Relaxed structures from a DFT study of these cases:
- MoCl5 adsorbed on a full inhibitor layer of butylphosphonic acid (bound by BuPO3H2 → PC4H10O3* + ½ H2; 5.4 per nm²) on bare Cu(111)
- the reaction MoCl5 → MoCl4* + Cl* at a full inhibitor layer of butylphosphonic acid (bound by BuPO3H2 → PC4H10O3* + ½ H2; 5.4 per nm²) on bare Cu(111)
- the reaction [C4H9O3P]H* + MoCl5 → [C4H9O3P]MoCl4* + HCl at a full inhibitor layer of butylphosphonic acid (bound by BuPO3H2 → PC4H10O3* + ½ H2; 5.4 per nm²) on bare Cu(111)
- MoCl5 adsorbed on a full inhibitor layer of butylphosphonic acid (bound by BuPO3H2 → PC4H10O3* + ½ H2; 5.4 per nm²), less one molecule per cell, on bare Cu(111)
- the reaction [C4H10O3P]* + MoCl5 → Cl* + [C4H10O3P]MoCl4* at a full inhibitor layer of butylphosphonic acid (bound by BuPO3H2 → PC4H10O3* + ½ H2; 5.4 per nm²), less one molecule per cell, on bare Cu(111)
- the reaction MoCl5 → MoCl4* + Cl* at a full inhibitor layer of butylphosphonic acid (bound by BuPO3H2 → PC4H10O3* + ½ H2; 5.4 per nm²), less one molecule per cell, on bare Cu(111)

They can include metastable forms and reference structures, such as a clean host or a free molecule. Learned potentials proposed many of the starting structures, and made any amorphous part.

A slab (C28Cu108H70O21P7), relaxed in r2SCAN+rVV10 with the first 54 atoms held:
234
Lattice="13.0813 0 0 -6.5407 11.3288 0 0 0 27.5" pbc="T T F"
Cu 2.907 0 6
Cu 7.267 0 6
Cu 11.628 0 6
Cu 0.727 1.259 6
Cu 5.087 1.259 6
Cu 9.448 1.259 6
Cu -1.454 2.518 6
Cu 2.907 2.518 6
Cu 7.267 2.518 6
Cu 0.727 3.776 6
Cu 5.087 3.776 6
Cu 9.448 3.776 6
Cu -1.454 5.035 6
Cu 2.907 5.035 6
Cu 7.267 5.035 6
Cu -3.634 6.294 6
Cu 0.727 6.294 6
Cu 5.087 6.294 6
Cu -1.454 7.553 6
Cu 2.907 7.553 6
Cu 7.267 7.553 6
Cu -3.634 8.811 6
Cu 0.727 8.811 6
Cu 5.087 8.811 6
Cu -5.814 10.07 6
Cu -1.453 10.07 6
Cu 2.907 10.07 6
Cu 1.454 0 8.055
Cu 5.814 0 8.055
Cu 10.174 0 8.055
Cu -0.727 1.259 8.055
Cu 3.634 1.259 8.055
Cu 7.994 1.259 8.055
Cu 1.454 2.518 8.055
Cu 5.814 2.518 8.055
Cu 10.174 2.518 8.055
Cu -0.727 3.776 8.055
Cu 3.634 3.776 8.055
Cu 7.994 3.776 8.055
Cu -2.907 5.035 8.055
Cu 1.454 5.035 8.055
Cu 5.814 5.035 8.055
Cu -0.727 6.294 8.055
Cu 3.634 6.294 8.055
Cu 7.994 6.294 8.055
Cu -2.907 7.553 8.055
Cu 1.454 7.553 8.055
Cu 5.814 7.553 8.055
Cu -5.087 8.811 8.055
Cu -0.727 8.811 8.055
Cu 3.634 8.811 8.055
Cu -2.907 10.07 8.055
Cu 1.454 10.07 8.055
Cu 5.814 10.07 8.055
Cu 4.346 0.003 10.088
Cu 2.182 1.246 10.145
Cu 6.537 1.237 10.095
Cu 10.904 1.228 10.095
Cu 0.005 2.515 10.094
Cu 4.338 2.514 10.08
Cu 8.725 2.484 10.123
Cu 2.163 3.759 10.149
Cu 6.543 3.764 10.092
Cu 10.889 3.759 10.097
Cu 0.008 5.025 10.113
Cu 4.34 5.034 10.122
Cu 8.718 4.99 10.093
Cu -2.193 6.29 10.113
Cu 2.151 6.287 10.106
Cu 6.519 6.26 10.1
Cu -0.032 7.534 10.105
Cu 4.371 7.533 10.126
Cu 8.706 7.522 10.068
Cu -2.186 8.8 10.083
Cu 2.186 8.814 10.095
Cu 6.511 8.814 10.123
Cu -4.375 10.055 10.107
Cu -0.021 10.069 10.096
Cu 4.36 10.06 10.147
Cu 2.16 11.306 10.104
Cu 6.543 11.308 10.104
Cu 7.24 7.534 12.047
Cu 5.065 1.245 12.073
Cu 9.459 1.204 12.121
Cu 0.764 1.262 12.104
Cu 7.297 2.493 12.103
Cu 11.624 2.51 12.078
Cu 5.079 3.784 12.065
Cu -1.481 5.019 12.086
Cu 7.27 4.997 12.126
Cu 2.884 5.057 12.138
Cu 9.436 6.245 12.082
Cu 2.876 7.553 12.089
Cu -3.67 8.739 12.062
Cu 0.712 8.818 12.07
Cu -1.47 10.07 12.081
Cu 5.131 11.313 12.14
Cu 2.905 2.52 12.207
Cu 9.481 3.668 12.188
Cu 0.691 3.769 12.188
Cu 5.081 6.253 12.209
Cu 0.69 6.351 12.158
Cu -1.491 7.56 12.182
Cu 5.063 8.787 12.212
Cu 2.885 10.03 12.159
Cu 7.296 10.006 12.179
Cu -3.633 11.296 12.157
Cu 0.679 11.301 12.163
O 5.695 2.432 13.692
O -0.36 0.974 13.813
O 8.355 5.786 13.787
O 9.674 0.011 13.855
O -2.486 10.508 13.919
O 0.423 6.482 14.13
O -2.456 7.972 14.089
O 0.291 3.895 14.153
O 4.596 8.651 14.178
O -5.674 10.137 14.228
O 0.633 11.229 14.232
O 9.344 3.505 14.318
O 5.267 6.196 14.265
O 3.291 2.599 14.44
H 2.743 4.163 14.68
O 2.442 5.11 14.657
H -2.456 6.528 14.73
P 0.399 0.133 14.843
P 9.129 4.934 14.803
P 0.839 5.172 14.766
P -2.219 9.301 14.821
P 8.543 0.095 14.888
P 4.761 2.675 14.887
H 7.003 8.787 14.921
H -0.199 10.098 14.866
H 2.189 1.52 14.955
H 5.12 4.919 14.957
P 5.234 7.544 14.997
H 8.921 2.26 15.107
O -2.538 5.58 15.059
O -0.738 9.376 15.333
O 6.704 7.956 15.407
O 1.593 0.918 15.486
O 5.064 4.061 15.531
O 8.633 1.456 15.661
H 1.918 9.22 15.707
H 4.97 0.538 15.85
H 4.979 10.724 15.814
H -4.281 9.35 15.875
C 5.114 1.552 16.227
H 7.267 4.487 16.163
C 2.194 10.179 16.16
C 8.227 4.981 16.341
H 3.372 6.944 16.304
C -3.269 9.345 16.278
C 5.907 11.102 16.253
H 6.184 1.67 16.426
H 3.26 10.122 16.381
C 0.472 5.227 16.523
H 7.999 6.042 16.495
H 11.773 1.791 16.646
H -0.601 5.027 16.613
C 4.353 7.364 16.553
H -3.022 7.243 16.751
H -3.123 10.317 16.761
H 6.37 10.267 16.793
H 1.182 3.234 16.947
H 0.637 6.259 16.855
H 4.186 8.385 16.908
C 12.206 0.947 17.196
H 0.34 10.45 17.247
H 3.233 1.52 17.271
H 2.359 4.495 17.26
H 5.162 5.517 17.34
C -3.098 8.197 17.281
C 1.295 4.246 17.353
C 1.414 10.434 17.45
C 4.266 1.815 17.476
H 8.986 3.304 17.478
H 0.089 1.29 17.585
C 8.92 4.394 17.57
H 9.948 4.768 17.642
H -0.993 8.472 17.629
H 4.247 2.889 17.69
C 5.031 6.555 17.658
H 8.215 0.093 17.842
H 6.033 6.957 17.843
H -4.015 8.134 17.879
H 10.292 0.375 17.981
H 1.397 8.395 18.14
C -1.906 8.346 18.218
H 5.006 0.034 18.431
C 11.3 0.562 18.36
H 6.838 1.821 18.542
C 1.73 9.376 18.5
H -1.58 6.24 18.602
H 2.817 9.305 18.606
C 4.797 1.074 18.703
H 7.1 4.476 18.694
H 3.199 6.247 18.741
C 0.896 4.257 18.823
C 8.146 4.77 18.829
H -2.031 9.266 18.799
H 5.111 10.945 18.793
H -0.164 3.997 18.908
H 8.14 5.863 18.92
C 4.218 6.595 18.949
H 10.918 2.584 19.023
H 0.989 5.278 19.215
C -1.76 7.161 19.161
C 6.048 1.715 19.29
H 1.648 2.279 19.292
H 4.12 7.634 19.281
C 11.25 1.631 19.44
H 4.016 1.042 19.47
H 2.791 3.576 19.628
H 5.825 2.714 19.673
C 1.733 3.304 19.664
H 4.916 4.715 19.765
H -2.666 7.016 19.756
H 0.031 9.773 19.792
H -0.844 1.787 19.881
H -0.925 7.297 19.852
C 1.117 9.676 19.859
H 6.452 1.126 20.114
H 8.652 3.059 20.057
C 8.69 4.15 20.105
C 4.828 5.762 20.066
H 10.562 1.364 20.244
H 9.731 4.437 20.274
H 5.831 6.114 20.319
H 1.509 10.614 20.259
H 1.339 8.887 20.581
H 1.422 3.308 20.711
H 8.11 4.464 20.976
H 4.219 5.797 20.971

A slab (C28Cu108H70O21P7), relaxed in r2SCAN+rVV10 with the first 54 atoms held:
234
Lattice="13.0813 0 0 -6.5407 11.3288 0 0 0 27.5" pbc="T T F"
Cu 2.907 0 6
Cu 7.267 0 6
Cu 11.628 0 6
Cu 0.727 1.259 6
Cu 5.087 1.259 6
Cu 9.448 1.259 6
Cu -1.454 2.518 6
Cu 2.907 2.518 6
Cu 7.267 2.518 6
Cu 0.727 3.776 6
Cu 5.087 3.776 6
Cu 9.448 3.776 6
Cu -1.454 5.035 6
Cu 2.907 5.035 6
Cu 7.267 5.035 6
Cu -3.634 6.294 6
Cu 0.727 6.294 6
Cu 5.087 6.294 6
Cu -1.454 7.553 6
Cu 2.907 7.553 6
Cu 7.267 7.553 6
Cu -3.634 8.811 6
Cu 0.727 8.811 6
Cu 5.087 8.811 6
Cu -5.814 10.07 6
Cu -1.453 10.07 6
Cu 2.907 10.07 6
Cu 1.454 0 8.055
Cu 5.814 0 8.055
Cu 10.174 0 8.055
Cu -0.727 1.259 8.055
Cu 3.634 1.259 8.055
Cu 7.994 1.259 8.055
Cu 1.454 2.518 8.055
Cu 5.814 2.518 8.055
Cu 10.174 2.518 8.055
Cu -0.727 3.776 8.055
Cu 3.634 3.776 8.055
Cu 7.994 3.776 8.055
Cu -2.907 5.035 8.055
Cu 1.454 5.035 8.055
Cu 5.814 5.035 8.055
Cu -0.727 6.294 8.055
Cu 3.634 6.294 8.055
Cu 7.994 6.294 8.055
Cu -2.907 7.553 8.055
Cu 1.454 7.553 8.055
Cu 5.814 7.553 8.055
Cu -5.087 8.811 8.055
Cu -0.727 8.811 8.055
Cu 3.634 8.811 8.055
Cu -2.907 10.07 8.055
Cu 1.454 10.07 8.055
Cu 5.814 10.07 8.055
Cu 2.165 1.246 10.083
Cu 10.906 1.251 10.124
Cu -0.029 2.504 10.101
Cu 4.342 2.475 10.12
Cu 8.702 2.515 10.134
Cu 6.542 3.748 10.101
Cu 2.188 3.767 10.112
Cu -0.019 5.04 10.111
Cu 4.332 5.011 10.086
Cu 8.729 5.01 10.094
Cu 2.17 6.26 10.11
Cu 6.541 6.284 10.061
Cu -0.024 7.531 10.126
Cu -4.358 7.553 10.107
Cu 4.344 7.552 10.101
Cu -2.192 8.762 10.12
Cu 2.169 8.789 10.068
Cu 6.53 8.796 10.108
Cu -4.358 10.045 10.101
Cu 0.008 10.055 10.08
Cu 4.375 10.059 10.102
Cu -2.177 11.319 10.078
Cu 2.158 11.326 10.078
Cu 6.535 11.324 10.076
Cu 6.522 1.24 10.157
Cu 10.895 3.76 10.177
Cu -2.165 6.269 10.167
Cu 0.711 3.777 12.049
Cu 5.063 6.251 12.048
Cu -1.438 10.052 12.031
Cu 2.923 10.051 12.05
Cu 9.454 1.202 12.09
Cu 0.734 1.255 12.092
Cu 2.848 2.512 12.148
Cu 5.058 3.753 12.077
Cu 7.189 5.004 12.063
Cu -3.599 6.306 12.073
Cu 0.724 6.274 12.149
Cu 2.913 7.556 12.088
Cu 7.245 7.568 12.102
Cu 0.714 8.801 12.087
Cu -5.793 10.071 12.076
Cu -3.624 11.315 12.063
Cu 5.081 11.288 12.147
Cu 5.041 1.232 12.215
Cu 7.232 2.493 12.192
Cu 11.635 2.451 12.222
Cu 9.435 3.739 12.186
Cu 2.92 4.996 12.232
Cu 5.067 8.743 12.178
Cu -3.626 8.848 12.212
Cu 0.742 11.247 12.15
Cu -1.424 5.016 12.254
Cu -1.449 7.559 12.298
O 8.087 6.148 13.586
O 1.744 7.351 13.77
O 6.482 10.901 13.8
O 4.538 0.936 14.126
O 2.264 2.048 14.108
O 7.015 2.262 14.144
O 11.711 2.312 14.204
O 9.15 3.939 14.191
O -1.1 4.852 14.207
O 5.227 8.752 14.215
O -3.36 9.409 14.228
O 0.817 11.035 14.158
O 2.839 5.147 14.303
O -1.639 7.566 14.367
H 9.53 2.117 14.695
P 8.565 5.225 14.737
P 7.632 1.062 14.814
O 9.224 1.196 14.833
P 6.142 9.816 14.828
H -0.428 10.213 14.771
P 3.551 1.773 14.907
H 1.181 2.896 14.871
P 2.43 6.509 14.867
H 4.276 7.82 14.917
H -4.767 9.29 14.863
P -0.934 3.547 14.98
H 3.667 3.959 14.988
H -2.638 6.265 15.066
P -2.207 8.8 15.058
O 4.161 3.16 15.35
H 6.513 4.292 15.37
O 7.452 9.16 15.381
O -1.084 9.827 15.421
O 0.555 3.408 15.466
O 3.657 7.253 15.484
O -3.443 5.989 15.583
C 7.173 5.031 15.838
H 6.646 5.993 15.828
H 0.452 5.844 15.953
H 4.442 11.008 15.966
H -3.663 11.239 16.164
H 10.215 3.505 16.342
C 1.344 6.384 16.274
C 5.378 10.53 16.274
H 6.007 0.744 16.421
C 3.18 0.921 16.446
C 7.074 0.955 16.509
H 1.039 7.411 16.506
H 12.601 0 16.582
C -1.81 3.673 16.555
H -3.807 7.976 16.605
C -2.859 8.5 16.708
H 1.266 10.27 16.778
H 1.139 1.366 16.927
H -1.739 4.718 16.868
H 4.132 0.832 16.98
H 7.171 1.94 16.972
H -3.094 9.496 17.088
H 2.366 4.726 17.192
H 4.345 8.861 17.183
C 2.129 1.595 17.328
H 2.225 2.681 17.26
H 8.125 3.715 17.271
C 7.516 4.627 17.27
H -1.576 6.847 17.272
C 1.209 11.203 17.349
H 11.711 1.725 17.397
C 5.181 9.526 17.415
C 2.025 5.727 17.473
H 6.07 8.89 17.5
H 8.782 0.172 17.568
H 5.632 3.653 17.631
C -1.355 2.776 17.699
H 8.141 5.399 17.73
H 2.922 6.297 17.739
C -1.958 7.776 17.706
H -1.081 8.394 17.933
H -0.318 3.009 17.957
C 6.265 4.406 18.113
H 5.675 5.33 18.122
H 0.21 5.073 18.408
H -5.076 10.501 18.437
H -0.57 10.625 18.385
C 0.445 10.952 18.644
H 9.862 2.484 18.741
C 1.107 5.64 18.68
H -3.544 6.778 18.741
H 4.052 10.842 18.692
C 2.196 1.194 18.799
C 4.945 10.21 18.754
H -3.352 10.598 18.782
C 10.829 2.97 18.923
H 0.76 6.645 18.938
H 10.606 4.038 19.035
C -2.731 7.47 18.988
H 1.281 8.982 18.986
H 5.781 10.887 18.96
C -4.324 11.019 19.041
H 6.873 0.567 19.191
H 1.336 1.639 19.312
H 3.088 1.641 19.255
H -3.215 8.388 19.338
H 7.187 3.062 19.544
C 6.603 3.987 19.537
C 1.116 9.916 19.533
H 2.1 3.981 19.66
H 3.975 8.521 19.708
H -1.432 5.939 19.822
C 1.781 5.002 19.885
C 4.804 9.209 19.892
H 2.09 10.268 19.88
H 7.201 4.752 20.041
H 5.714 8.611 19.993
H 11.665 1.38 20.146
H 5.704 3.819 20.133
C -1.885 6.888 20.111
H -4.51 10.781 20.09
C 11.444 2.447 20.214
H 2.671 5.567 20.177
H -0.7 2.967 20.429
H -1.074 7.568 20.384
H 0.513 9.686 20.413
H 1.113 4.963 20.748
H 4.622 9.704 20.848
H -2.486 6.71 21.005
H 10.776 2.597 21.064

A slab (C28Cl5Cu108H70MoO21P7, net moment 2.6 μB), relaxed in r2SCAN+rVV10 with the first 54 atoms held:
240
Lattice="13.0813 0 0 -6.5407 11.3288 0 0 0 30" pbc="T T F"
Cu 2.907 0 6
Cu 7.267 0 6
Cu 11.628 0 6
Cu 0.727 1.259 6
Cu 5.087 1.259 6
Cu 9.448 1.259 6
Cu -1.454 2.518 6
Cu 2.907 2.518 6
Cu 7.267 2.518 6
Cu 0.727 3.776 6
Cu 5.087 3.776 6
Cu 9.448 3.776 6
Cu -1.454 5.035 6
Cu 2.907 5.035 6
Cu 7.267 5.035 6
Cu -3.634 6.294 6
Cu 0.727 6.294 6
Cu 5.087 6.294 6
Cu -1.454 7.553 6
Cu 2.907 7.553 6
Cu 7.267 7.553 6
Cu -3.634 8.811 6
Cu 0.727 8.811 6
Cu 5.087 8.811 6
Cu -5.814 10.07 6
Cu -1.453 10.07 6
Cu 2.907 10.07 6
Cu 1.454 0 8.056
Cu 5.814 0 8.056
Cu 10.174 0 8.056
Cu -0.727 1.259 8.056
Cu 3.634 1.259 8.056
Cu 7.994 1.259 8.056
Cu 1.454 2.518 8.056
Cu 5.814 2.518 8.056
Cu 10.174 2.518 8.056
Cu -0.727 3.776 8.056
Cu 3.634 3.776 8.056
Cu 7.994 3.776 8.056
Cu -2.907 5.035 8.056
Cu 1.454 5.035 8.056
Cu 5.814 5.035 8.056
Cu -0.727 6.294 8.056
Cu 3.634 6.294 8.056
Cu 7.994 6.294 8.056
Cu -2.907 7.553 8.056
Cu 1.454 7.553 8.056
Cu 5.814 7.553 8.056
Cu -5.087 8.811 8.056
Cu -0.727 8.811 8.056
Cu 3.634 8.811 8.056
Cu -2.907 10.07 8.056
Cu 1.454 10.07 8.056
Cu 5.814 10.07 8.056
Cu 2.152 1.25 10.098
Cu 6.527 1.252 10.143
Cu 10.91 1.256 10.1
Cu -0.002 2.488 10.118
Cu 4.353 2.485 10.138
Cu 8.704 2.526 10.11
Cu 2.189 3.765 10.122
Cu 6.526 3.76 10.142
Cu -0.013 5.027 10.103
Cu 4.345 5.006 10.124
Cu 8.73 4.999 10.102
Cu 2.164 6.254 10.089
Cu 6.549 6.267 10.088
Cu -0.024 7.528 10.107
Cu 4.35 7.537 10.085
Cu 8.712 7.538 10.116
Cu -2.183 8.775 10.117
Cu 2.152 8.798 10.051
Cu 6.53 8.8 10.115
Cu -4.366 10.044 10.089
Cu -0.028 10.06 10.129
Cu 4.358 10.056 10.06
Cu -2.177 11.319 10.099
Cu 2.149 11.324 10.061
Cu 6.533 11.316 10.104
Cu -2.169 3.76 10.154
Cu -2.174 6.268 10.154
Cu 9.455 1.234 12.042
Cu 2.896 7.542 12.029
Cu 2.849 10.043 12.012
Cu -3.646 11.324 12.041
Cu 2.841 2.491 12.136
Cu 0.726 3.773 12.076
Cu 7.27 4.99 12.117
Cu -3.613 6.303 12.095
Cu 0.712 6.262 12.128
Cu 5.058 6.265 12.076
Cu 7.254 7.579 12.138
Cu 0.675 8.8 12.093
Cu 5.056 8.79 12.126
Cu 7.279 10.034 12.131
Cu -1.496 10.051 12.148
Cu 0.725 11.274 12.149
Cu 5.065 11.297 12.095
Cu 0.713 1.227 12.208
Cu 5.08 1.202 12.199
Cu 11.654 2.449 12.195
Cu 7.284 2.493 12.172
Cu 9.518 3.707 12.186
Cu 5.076 3.752 12.164
Cu -1.421 5.01 12.227
Cu 2.89 5.026 12.213
Cu -1.461 7.524 12.223
Cu -3.65 8.807 12.153
O 8.41 5.709 13.67
O 1.589 7.474 13.688
O -6.126 11.141 13.791
Cl 4.035 10.163 13.925
O -0.506 4.872 14.045
O -2.601 9.753 13.999
O 2.732 2.249 14.139
O -0.772 2.365 14.07
O 7.371 2.399 14.115
Cl 5.947 6.861 14.098
O 1.098 11.183 14.114
O 4.979 1.138 14.234
O 4.824 3.666 14.299
O 9.843 3.778 14.252
O -1.446 7.549 14.271
O 2.888 5.43 14.368
H 4.239 4.44 14.532
P 7.911 1.183 14.839
P 4.138 2.266 14.755
H 9.73 2.307 14.752
P 9.107 4.984 14.837
P 2.271 6.721 14.849
H 0.137 10.224 14.757
H 1.723 3.031 14.865
P -0.407 3.597 14.904
H -2.323 6.476 14.939
H 3.397 8.605 14.864
H -3.883 10.388 14.915
O 9.475 1.358 14.981
P -1.73 8.895 14.954
O 3.433 7.742 15.349
P -6.04 10.688 15.262
O -0.403 9.604 15.356
O 1.047 3.474 15.472
O -3.003 5.994 15.517
O 6.372 9.346 15.457
O -4.516 10.662 15.627
H 7.18 3.974 15.74
H 0.336 6.06 16.04
C 7.951 4.631 16.141
H 11.802 0.488 16.263
H 0.192 1.468 16.267
H 7.484 5.597 16.332
C 1.191 6.696 16.268
H 0.821 7.728 16.288
H 6.264 0.577 16.367
H -1.966 4.523 16.443
Mo 5.471 7.752 16.415
H -3.505 8.198 16.368
C -0.201 0.473 16.458
C 7.253 1.019 16.492
C 4.069 2.456 16.534
H 11.145 2.774 16.518
C -1.305 3.666 16.479
C -2.559 8.718 16.526
H 3.342 3.262 16.693
H 5.037 2.887 16.804
H -2.821 9.737 16.816
H 7.113 2.022 16.897
H 1.813 10.545 17.011
Cl 4.918 5.579 17.062
H 2.8 0.822 17.152
H 4.505 0.492 17.319
H 9.044 3.155 17.304
C 3.748 1.274 17.438
C 8.565 4.13 17.45
H -1.465 7.064 17.414
C 8.093 0.183 17.457
H 2.109 5.295 17.638
C 1.899 6.367 17.582
H 2.864 6.86 17.596
H 9.043 0.693 17.652
C -0.457 3.773 17.749
H 0.245 4.597 17.659
Cl 7.424 7.665 17.696
C -1.761 8.086 17.666
H 9.356 4.821 17.751
H -0.839 8.657 17.806
C 0.109 0.027 17.899
H 0.159 2.88 17.883
Cl 4.314 8.921 18.039
H 6.75 10.27 17.961
H 1.08 0.437 18.192
H 6.715 3.402 18.31
H 11.162 0.099 18.585
C 7.559 4.041 18.595
H -0.07 10.653 18.566
H 0.964 7.909 18.727
H 7.13 5.03 18.766
C 1.167 6.838 18.825
C 0.799 11.292 18.766
C 12.137 0.472 18.906
H 12.066 1.558 18.911
C 3.704 1.721 18.898
H -1.811 4.981 18.903
H 0.192 6.353 18.912
H -3.345 7.328 18.914
H 2.863 2.413 19.03
H 10.925 3.274 18.978
C -1.334 3.996 18.979
C -2.574 8.102 18.964
H -3.12 9.049 19.017
H 6.935 0.923 19.11
H 4.607 2.299 19.127
H 2.069 9.715 19.554
H 8.66 2.536 19.717
H -3.843 11.279 19.658
H -2.088 11.227 19.799
C 3.583 0.555 19.869
C 8.196 3.514 19.873
C 1.658 10.678 19.862
H 2.935 7.163 20.024
C 2.002 6.598 20.075
H 2.505 11.327 20.102
H 8.973 4.194 20.231
H 2.267 5.543 20.177
C -1.753 7.931 20.235
C -0.569 3.894 20.29
H -1.307 6.938 20.308
H -0.939 8.661 20.285
H 5.931 10.202 20.321
C 5.904 11.294 20.306
H -0.097 2.913 20.394
H 0.22 4.644 20.352
H 0.336 0.328 20.652
H 7.456 3.407 20.669
H 1.085 10.525 20.778
H 3.51 0.902 20.901
H 11.694 0.295 21.027
H 1.467 6.901 20.978
H -1.231 4.035 21.147
H -2.382 8.073 21.117
